Relaxed structures from a DFT study of the C54 TiSi2(001) / 3.4 N atoms per nm² / C54 TiSi2(001) junction

They can include metastable forms and reference structures, such as a clean host or a free molecule. Learned potentials proposed many of the starting structures, and made any amorphous part.

The stack (2 N, 60 Si and 30 Ti atoms), relaxed in r2SCAN under constraints:
92
Lattice="8.2279 0 0 -4.1139 7.1682 0 0 0 33" pbc="T T F"
Ti 2.057 1.195 6.5
Si 4.834 1.195 6.5
Si 7.508 1.195 6.5
Ti -2.057 3.584 6.5
Si 0.72 3.584 6.5
Si 3.394 3.584 6.5
Si -3.394 5.973 6.5
Si -0.72 5.973 6.5
Ti 2.057 5.973 6.5
Ti 0 0 8.63
Si 2.777 0 8.63
Si 5.451 0 8.63
Si -1.337 2.389 8.63
Si 1.337 2.389 8.63
Ti 4.114 2.389 8.63
Ti 0 4.779 8.63
Si 2.777 4.779 8.63
Si 5.451 4.779 8.63
Si 0.739 1.198 10.78
Si 3.382 1.189 10.778
Ti 6.18 1.184 10.773
Si -0.731 3.577 10.78
Ti 2.056 3.59 10.773
Si 4.853 3.586 10.778
Ti -2.053 5.971 10.754
Si 0.74 5.974 10.791
Si 3.381 5.968 10.791
Si 6.887 0.004 12.95
Ti 0.005 2.387 12.94
Si 2.791 2.424 12.893
Si 5.448 2.35 12.893
Si -1.3 4.814 12.881
Si 1.352 4.769 12.95
Si -2.803 7.128 12.881
Ti 4.135 4.776 12.956
Ti -0.01 7.166 12.956
Ti 2.053 1.188 14.991
Ti -2.037 3.583 14.992
Si 7.556 1.075 15.094
Si 4.85 1.226 15.064
Si 3.395 3.545 15.064
Si 0.689 3.694 15.094
Si -0.632 5.878 15.118
Ti 2.066 5.969 15.14
Si -3.465 6.059 15.118
N 2.095 1.242 16.904
N 6.153 3.523 16.904
Si 3.462 5.933 17.348
Si 0.671 6 17.348
Ti 6.17 1.266 17.387
Ti 2.078 3.5 17.387
Ti -2.047 5.967 17.446
Si 0.507 1.278 17.642
Si -0.487 3.486 17.642
Si 3.636 0.994 17.7
Si 4.612 3.771 17.701
Si 2.781 4.792 19.599
Si 1.353 7.139 19.6
Si -1.332 2.391 19.705
Si 1.353 2.371 19.706
Ti 4.125 2.381 19.73
Ti 0.032 4.797 19.666
Si 5.478 4.785 19.718
Si -1.343 7.145 19.717
Ti 4.103 7.134 19.666
Ti 2.073 1.186 21.844
Si 4.87 1.17 21.815
Si 7.511 1.181 21.804
Si 0.735 3.578 21.804
Si 3.377 3.589 21.816
Ti 6.173 3.573 21.844
Si -3.377 5.975 21.818
Si -0.719 5.952 21.819
Ti 2.066 5.964 21.798
Ti 0.01 2.378 23.962
Si 2.787 2.378 23.962
Si 5.461 2.378 23.962
Si -1.327 4.768 23.962
Si 1.347 4.768 23.962
Ti 4.124 4.768 23.962
Si -2.767 7.157 23.962
Ti 0.01 7.157 23.962
Si 2.787 7.157 23.962
Si 0.73 1.184 26.092
Si 3.404 1.184 26.092
Ti 6.181 1.184 26.092
Si -0.71 3.573 26.092
Ti 2.067 3.573 26.092
Si 4.844 3.573 26.092
Ti -2.047 5.962 26.092
Si 0.73 5.962 26.092
Si 3.404 5.962 26.092

The stack (2 N, 60 Si and 30 Ti atoms), relaxed in r2SCAN under constraints:
92
Lattice="8.2279 0 0 -4.1139 7.1682 0 0 0 33" pbc="T T F"
Ti 2.057 1.195 6.5
Si 4.834 1.195 6.5
Si 7.508 1.195 6.5
Ti -2.057 3.584 6.5
Si 0.72 3.584 6.5
Si 3.394 3.584 6.5
Si -3.394 5.973 6.5
Si -0.72 5.973 6.5
Ti 2.057 5.973 6.5
Ti 0 0 8.63
Si 2.777 0 8.63
Si 5.451 0 8.63
Si -1.337 2.389 8.63
Si 1.337 2.389 8.63
Ti 4.114 2.389 8.63
Ti 0 4.779 8.63
Si 2.777 4.779 8.63
Si 5.451 4.779 8.63
Si 0.713 1.182 10.775
Si 3.368 1.216 10.769
Ti 6.157 1.198 10.768
Si -0.732 3.583 10.766
Ti 2.047 3.579 10.794
Si 4.844 3.596 10.791
Si 3.413 5.948 10.775
Ti -2.044 5.97 10.764
Si 0.739 5.955 10.779
Si 2.809 7.146 12.84
Ti 4.142 0.03 12.855
Ti 0.006 2.411 12.881
Si 2.791 2.384 12.945
Si 5.413 2.397 12.913
Si -1.374 4.76 12.896
Si 1.372 4.77 12.949
Si -2.754 7.159 12.879
Ti 4.132 4.771 12.973
Si -0.384 5.802 14.82
Si 7.241 1.297 14.861
Ti 1.975 1.177 15.09
Si 4.811 1.181 15.128
Si 0.678 3.529 15.146
Ti 6.105 3.518 15.133
Si 3.319 3.57 15.139
Si -3.193 5.836 15.133
Ti 2.121 6.01 15.129
N 8.178 0.036 15.584
N -1.607 6.439 15.885
Ti 3.95 2.33 17.323
Si 1.171 2.378 17.338
Si 2.618 4.717 17.324
Ti -0.227 4.812 17.273
Si 1.133 7.147 17.308
Si 6.744 2.404 17.354
Si 5.216 4.644 17.397
Si 2.618 0.072 17.478
Ti 3.909 7.12 17.49
Ti 6.017 1.158 19.475
Si 4.658 3.525 19.509
Si -0.895 3.58 19.481
Ti 1.881 3.554 19.478
Si 0.54 5.94 19.463
Ti -2.259 5.951 19.497
Si 0.581 1.194 19.556
Si 3.252 1.229 19.557
Si 3.169 5.902 19.556
Ti -0.178 2.375 21.639
Si 2.597 2.373 21.642
Si 5.286 2.355 21.627
Ti 3.949 4.739 21.644
Si -1.501 4.753 21.622
Si 1.151 4.755 21.621
Si -2.957 7.144 21.643
Ti -0.166 7.135 21.632
Si 2.615 7.141 21.637
Ti 1.884 1.168 23.778
Si 4.661 1.168 23.778
Si 7.335 1.168 23.778
Si 0.547 3.558 23.778
Si 3.221 3.558 23.778
Ti 5.998 3.558 23.778
Si -0.893 5.947 23.778
Ti 1.884 5.947 23.778
Si 4.661 5.947 23.778
Si 1.164 2.363 25.909
Ti 3.941 2.363 25.909
Si 6.718 2.363 25.909
Ti -0.173 4.752 25.909
Si 2.604 4.752 25.909
Si 5.278 4.752 25.909
Si -1.51 7.142 25.909
Si 1.164 7.142 25.909
Ti 3.941 7.142 25.909

One of the parted halves (2 N, 30 Si and 15 Ti atoms), relaxed in r2SCAN with the first 18 atoms held:
47
Lattice="8.2279 0 0 -4.1139 7.1682 0 0 0 33" pbc="T T F"
Ti 2.072 1.223 23.851
Si 4.849 1.223 23.851
Si 7.523 1.223 23.851
Ti -2.042 3.612 23.851
Si 0.735 3.612 23.851
Si 3.409 3.612 23.851
Si -3.379 6.002 23.851
Si -0.705 6.002 23.851
Ti 2.072 6.002 23.851
Ti 0.015 0.028 25.982
Si 2.792 0.028 25.982
Si 5.466 0.028 25.982
Si -1.322 2.418 25.982
Si 1.352 2.418 25.982
Ti 4.129 2.418 25.982
Ti 0.015 4.807 25.982
Si 2.792 4.807 25.982
Si 5.466 4.807 25.982
N -1.787 3.792 16.565
N 1.814 5.818 16.564
Ti -0.002 0.015 17.447
Si 2.743 0.153 17.428
Si 1.402 2.296 17.428
Ti 4.147 2.43 17.446
Si 2.868 4.719 17.419
Ti 0.014 4.806 17.409
Si 5.386 4.892 17.419
Si 1.124 7.153 17.45
Si -1.094 2.459 17.45
Ti 6.186 1.222 19.507
Si 4.878 3.638 19.541
Si 3.379 5.975 19.541
Si 0.74 1.219 19.579
Si 3.405 1.227 19.579
Si -0.695 3.623 19.604
Ti 2.082 3.599 19.602
Ti -2.053 6.015 19.6
Si 0.724 5.992 19.604
Si 1.334 0.03 21.719
Ti 4.121 0.027 21.715
Si 6.914 0.033 21.681
Ti 0.022 2.419 21.715
Si 2.809 2.415 21.719
Si 5.458 2.413 21.681
Si -1.322 4.803 21.718
Si 1.352 4.811 21.718
Ti 4.129 4.807 21.699

One of the parted halves (1 N, 30 Si and 15 Ti atoms), relaxed in r2SCAN with the first 18 atoms held:
46
Lattice="8.2279 0 0 -4.1139 7.1682 0 0 0 33" pbc="T T F"
Ti 2.072 1.223 23.851
Si 4.849 1.223 23.851
Si 7.523 1.223 23.851
Ti -2.042 3.612 23.851
Si 0.735 3.612 23.851
Si 3.409 3.612 23.851
Si -3.379 6.002 23.851
Si -0.705 6.002 23.851
Ti 2.072 6.002 23.851
Ti 0.015 0.028 25.982
Si 2.792 0.028 25.982
Si 5.466 0.028 25.982
Si -1.322 2.418 25.982
Si 1.352 2.418 25.982
Ti 4.129 2.418 25.982
Ti 0.015 4.807 25.982
Si 2.792 4.807 25.982
Si 5.466 4.807 25.982
N -2.05 3.607 16.591
Si 2.849 0.195 17.423
Si 1.364 2.347 17.413
Si 2.782 4.877 17.414
Si 1.295 7.029 17.425
Ti 0.015 0.028 17.451
Si -1.17 2.396 17.486
Ti 4.246 2.44 17.457
Ti -0.097 4.785 17.458
Si 5.314 4.828 17.488
Ti 6.178 1.209 19.545
Ti -2.034 6.016 19.545
Si 0.754 1.236 19.572
Si 3.416 1.244 19.582
Si -0.7 3.601 19.598
Ti 2.072 3.612 19.561
Si 4.842 3.624 19.599
Si 0.728 5.98 19.583
Si 3.39 5.989 19.572
Si 1.335 0.021 21.704
Ti 4.129 0.028 21.71
Si 6.922 0.036 21.704
Ti 0.015 2.417 21.715
Si 2.8 2.42 21.713
Si 5.464 2.414 21.706
Si -1.321 4.811 21.706
Si 1.342 4.804 21.714
Ti 4.127 4.808 21.715

One of the parted halves (2 N, 30 Si and 15 Ti atoms), relaxed in r2SCAN with the first 18 atoms held:
47
Lattice="8.2279 0 0 -4.1139 7.1682 0 0 0 33" pbc="T T F"
Ti 2.057 1.195 6.5
Si 4.834 1.195 6.5
Si 7.508 1.195 6.5
Ti -2.057 3.584 6.5
Si 0.72 3.584 6.5
Si 3.394 3.584 6.5
Si -3.394 5.973 6.5
Si -0.72 5.973 6.5
Ti 2.057 5.973 6.5
Ti 0 0 8.63
Si 2.777 0 8.63
Si 5.451 0 8.63
Si -1.337 2.389 8.63
Si 1.337 2.389 8.63
Ti 4.114 2.389 8.63
Ti 0 4.779 8.63
Si 2.777 4.779 8.63
Si 5.451 4.779 8.63
Si 0.737 1.199 10.775
Si 3.382 1.186 10.783
Ti 6.171 1.195 10.763
Si -0.728 3.58 10.775
Ti 2.054 3.589 10.77
Si 4.84 3.584 10.775
Ti -2.057 5.972 10.764
Si 0.731 5.964 10.783
Si 3.385 5.968 10.768
Si 6.894 0.001 12.886
Ti 0.024 2.398 12.931
Si 2.798 2.39 12.882
Si 5.486 2.382 12.905
Si -1.337 4.799 12.872
Si 1.365 4.77 12.942
Ti 4.105 4.784 12.936
Si -2.779 7.158 12.911
Ti 0.026 7.16 12.918
Si 7.482 1.08 15.009
Si 4.96 1.247 15.049
Ti 2.029 1.275 15.04
Si 3.62 3.372 15.014
Ti -1.944 3.6 15.031
Si 0.763 3.638 15.041
Si -0.967 6.039 15
Ti 2.05 5.992 15.037
Si -3.445 6.104 15.091
N -0.289 4.715 15.9
N 2.167 3.185 15.959

One of the parted halves (30 Si and 15 Ti atoms), relaxed in r2SCAN with the first 18 atoms held:
45
Lattice="8.2279 0 0 -4.1139 7.1682 0 0 0 33" pbc="T T F"
Ti 2.072 1.223 23.851
Si 4.849 1.223 23.851
Si 7.523 1.223 23.851
Ti -2.042 3.612 23.851
Si 0.735 3.612 23.851
Si 3.409 3.612 23.851
Si -3.379 6.002 23.851
Si -0.705 6.002 23.851
Ti 2.072 6.002 23.851
Ti 0.015 0.028 25.982
Si 2.792 0.028 25.982
Si 5.466 0.028 25.982
Si -1.322 2.418 25.982
Si 1.352 2.418 25.982
Ti 4.129 2.418 25.982
Ti 0.015 4.807 25.982
Si 2.792 4.807 25.982
Si 5.466 4.807 25.982
Si 1.315 2.345 17.449
Si 2.828 4.881 17.449
Ti 0.014 0.028 17.461
Si 2.833 0.114 17.454
Ti 4.129 2.417 17.458
Si -1.272 2.503 17.454
Si 5.416 4.724 17.452
Ti 0.013 4.808 17.458
Si 1.305 7.109 17.454
Ti 6.186 1.223 19.542
Ti 2.072 3.612 19.549
Ti -2.044 6.002 19.543
Si 0.733 1.223 19.588
Si 3.411 1.226 19.59
Si -0.704 3.616 19.59
Si 4.847 3.61 19.59
Si 0.732 5.998 19.591
Si 3.41 6.001 19.588
Si 1.342 0.02 21.71
Ti 4.128 0.028 21.717
Si 6.915 0.037 21.709
Ti 0.015 2.418 21.717
Si 2.801 2.426 21.712
Si 5.458 2.408 21.71
Si -1.315 4.817 21.711
Si 1.343 4.798 21.712
Ti 4.128 4.807 21.717

One of the parted halves (2 N, 24 Si and 12 Ti atoms), relaxed in r2SCAN with the first 18 atoms held:
38
Lattice="8.2279 0 0 -4.1139 7.1682 0 0 0 33" pbc="T T F"
Ti 2.057 1.195 6.5
Si 4.834 1.195 6.5
Si 7.508 1.195 6.5
Ti -2.057 3.584 6.5
Si 0.72 3.584 6.5
Si 3.394 3.584 6.5
Si -3.394 5.973 6.5
Si -0.72 5.973 6.5
Ti 2.057 5.973 6.5
Ti 0 0 8.63
Si 2.777 0 8.63
Si 5.451 0 8.63
Si -1.337 2.389 8.63
Si 1.337 2.389 8.63
Ti 4.114 2.389 8.63
Ti 0 4.779 8.63
Si 2.777 4.779 8.63
Si 5.451 4.779 8.63
Si 0.734 1.208 10.791
Si 3.381 1.201 10.822
Ti 6.167 1.201 10.813
Si -0.741 3.613 10.791
Ti 2.059 3.571 10.759
Si 4.823 3.6 10.756
Si 0.742 5.939 10.775
Ti -2.065 5.994 10.764
Si 3.404 5.96 10.771
Si 1.425 0.168 12.939
Ti -0.051 2.434 12.917
Si 5.246 2.424 12.874
Si 1.3 4.66 12.927
Ti 4.166 4.777 12.942
Si -1.219 4.856 12.889
Ti 0.155 7.112 12.917
Si 3.011 7.147 12.876
Si 2.745 2.346 12.989
N 5.996 3.726 13.76
N 2.043 6.002 13.757

One of the parted halves (36 Si and 18 Ti atoms), relaxed in r2SCAN with the first 18 atoms held:
54
Lattice="8.2279 0 0 -4.1139 7.1682 0 0 0 33" pbc="T T F"
Ti 2.072 1.223 23.851
Si 4.849 1.223 23.851
Si 7.523 1.223 23.851
Ti -2.042 3.612 23.851
Si 0.735 3.612 23.851
Si 3.409 3.612 23.851
Si -3.379 6.002 23.851
Si -0.705 6.002 23.851
Ti 2.072 6.002 23.851
Ti 0.015 0.028 25.982
Si 2.792 0.028 25.982
Si 5.466 0.028 25.982
Si -1.322 2.418 25.982
Si 1.352 2.418 25.982
Ti 4.129 2.418 25.982
Ti 0.015 4.807 25.982
Si 2.792 4.807 25.982
Si 5.466 4.807 25.982
Ti 2.07 1.222 15.329
Si 4.884 1.151 15.329
Si -0.746 1.305 15.332
Si 0.77 3.546 15.327
Ti -2.043 3.613 15.327
Si 3.37 3.679 15.326
Si -3.338 5.919 15.333
Ti 2.073 6.002 15.329
Si -0.739 6.073 15.329
Ti 0.015 0.029 17.424
Ti 4.128 2.417 17.429
Ti 0.016 4.808 17.43
Si 2.792 0.03 17.46
Si 5.467 0.027 17.46
Si -1.323 2.422 17.462
Si 1.352 2.417 17.458
Si 2.793 4.808 17.458
Si 5.467 4.803 17.463
Si 0.738 1.211 19.59
Si 3.407 1.234 19.591
Ti 6.186 1.223 19.59
Si -0.706 3.624 19.593
Ti 2.072 3.612 19.589
Si 4.851 3.6 19.593
Ti -2.041 6.001 19.59
Si 0.738 5.991 19.592
Si 3.409 6.014 19.59
Si 1.349 0.033 21.708
Ti 4.129 0.028 21.71
Si 6.909 0.023 21.707
Ti 0.016 2.417 21.709
Si 2.795 2.412 21.707
Si 5.464 2.422 21.708
Si -1.319 4.802 21.708
Si 1.349 4.812 21.708
Ti 4.129 4.807 21.709

One of the parted halves (1 N, 30 Si and 15 Ti atoms), relaxed in r2SCAN with the first 18 atoms held:
46
Lattice="8.2279 0 0 -4.1139 7.1682 0 0 0 33" pbc="T T F"
Ti 2.057 1.195 6.5
Si 4.834 1.195 6.5
Si 7.508 1.195 6.5
Ti -2.057 3.584 6.5
Si 0.72 3.584 6.5
Si 3.394 3.584 6.5
Si -3.394 5.973 6.5
Si -0.72 5.973 6.5
Ti 2.057 5.973 6.5
Ti 0 0 8.63
Si 2.777 0 8.63
Si 5.451 0 8.63
Si -1.337 2.389 8.63
Si 1.337 2.389 8.63
Ti 4.114 2.389 8.63
Ti 0 4.779 8.63
Si 2.777 4.779 8.63
Si 5.451 4.779 8.63
Si 0.736 1.202 10.778
Si 3.378 1.188 10.778
Ti 6.171 1.195 10.771
Si -0.722 3.58 10.776
Ti 2.057 3.583 10.766
Si 4.843 3.586 10.768
Ti -2.058 5.974 10.766
Si 0.721 5.978 10.776
Si 3.384 5.971 10.767
Ti 4.121 0.015 12.936
Ti -0.007 2.376 12.937
Si 2.796 2.403 12.909
Si 5.457 2.411 12.9
Si -1.343 4.79 12.883
Si 1.342 4.769 12.882
Ti 4.113 4.779 12.92
Si 2.769 7.147 12.899
Si -2.796 7.155 12.91
Ti 2.056 1.196 15.029
Ti -1.941 3.607 15.025
Si 0.873 3.565 14.994
Si -0.874 5.995 14.995
Ti 1.942 5.952 15.025
Si 7.454 1.025 15.056
Si 4.893 1.361 15.057
Si 3.407 3.515 15.068
Si -3.406 6.039 15.07
N -0.002 4.779 15.89

One of the parted halves (1 N, 30 Si and 15 Ti atoms), relaxed in r2SCAN with the first 18 atoms held:
46
Lattice="8.2279 0 0 -4.1139 7.1682 0 0 0 33" pbc="T T F"
Ti 2.072 1.223 23.851
Si 4.849 1.223 23.851
Si 7.523 1.223 23.851
Ti -2.042 3.612 23.851
Si 0.735 3.612 23.851
Si 3.409 3.612 23.851
Si -3.379 6.002 23.851
Si -0.705 6.002 23.851
Ti 2.072 6.002 23.851
Ti 0.015 0.028 25.982
Si 2.792 0.028 25.982
Si 5.466 0.028 25.982
Si -1.322 2.418 25.982
Si 1.352 2.418 25.982
Ti 4.129 2.418 25.982
Ti 0.015 4.807 25.982
Si 2.792 4.807 25.982
Si 5.466 4.807 25.982
N 2.066 1.222 16.593
Si -1.333 2.496 17.415
Si 5.408 4.644 17.423
Si 2.845 4.971 17.423
Si 1.359 7.12 17.415
Si 2.94 0.007 17.488
Ti 0.128 0.05 17.459
Si 1.198 2.44 17.488
Ti 4.012 2.397 17.457
Ti 0.013 4.808 17.452
Ti 2.079 3.626 19.546
Ti -2.052 5.988 19.546
Si 0.728 1.235 19.6
Si 3.414 1.212 19.599
Ti 6.185 1.223 19.557
Si -0.725 3.601 19.573
Si 4.841 3.591 19.581
Si 0.752 6.014 19.573
Si 3.414 6.021 19.582
Si 1.349 0.025 21.706
Ti 4.128 0.028 21.715
Si 6.915 0.031 21.712
Ti 0.013 2.419 21.716
Si 2.793 2.421 21.706
Si 5.456 2.415 21.713
Si -1.307 4.815 21.705
Si 1.335 4.8 21.705
Ti 4.128 4.807 21.71

One of the parted halves (2 N, 30 Si and 15 Ti atoms), relaxed in r2SCAN with the first 18 atoms held:
47
Lattice="8.2279 0 0 -4.1139 7.1682 0 0 0 33" pbc="T T F"
Ti 2.072 1.223 23.851
Si 4.849 1.223 23.851
Si 7.523 1.223 23.851
Ti -2.042 3.612 23.851
Si 0.735 3.612 23.851
Si 3.409 3.612 23.851
Si -3.379 6.002 23.851
Si -0.705 6.002 23.851
Ti 2.072 6.002 23.851
Ti 0.015 0.028 25.982
Si 2.792 0.028 25.982
Si 5.466 0.028 25.982
Si -1.322 2.418 25.982
Si 1.352 2.418 25.982
Ti 4.129 2.418 25.982
Ti 0.015 4.807 25.982
Si 2.792 4.807 25.982
Si 5.466 4.807 25.982
N -0.1 2.819 16.522
N 2.359 1.293 16.579
Ti 0.015 0.01 17.446
Si 1.305 2.366 17.439
Ti 0.037 4.732 17.443
Si 5.339 4.758 17.43
Si 1.398 7.059 17.397
Ti 4.013 2.403 17.451
Si 6.677 2.638 17.469
Si 2.819 4.915 17.473
Si -1.083 7.135 17.48
Si 0.705 1.232 19.538
Ti 6.193 1.217 19.544
Si 3.407 1.203 19.609
Si -0.725 3.613 19.601
Ti 2.047 3.603 19.552
Si 4.812 3.62 19.575
Ti -2.07 6.01 19.563
Si 0.735 6.011 19.573
Si 3.404 5.999 19.594
Si 1.339 0.038 21.698
Ti 4.128 0.03 21.718
Si 6.915 0.034 21.713
Ti 0.018 2.413 21.712
Si 2.799 2.422 21.706
Si 5.46 2.418 21.706
Si -1.312 4.815 21.699
Si 1.335 4.803 21.708
Ti 4.128 4.807 21.718
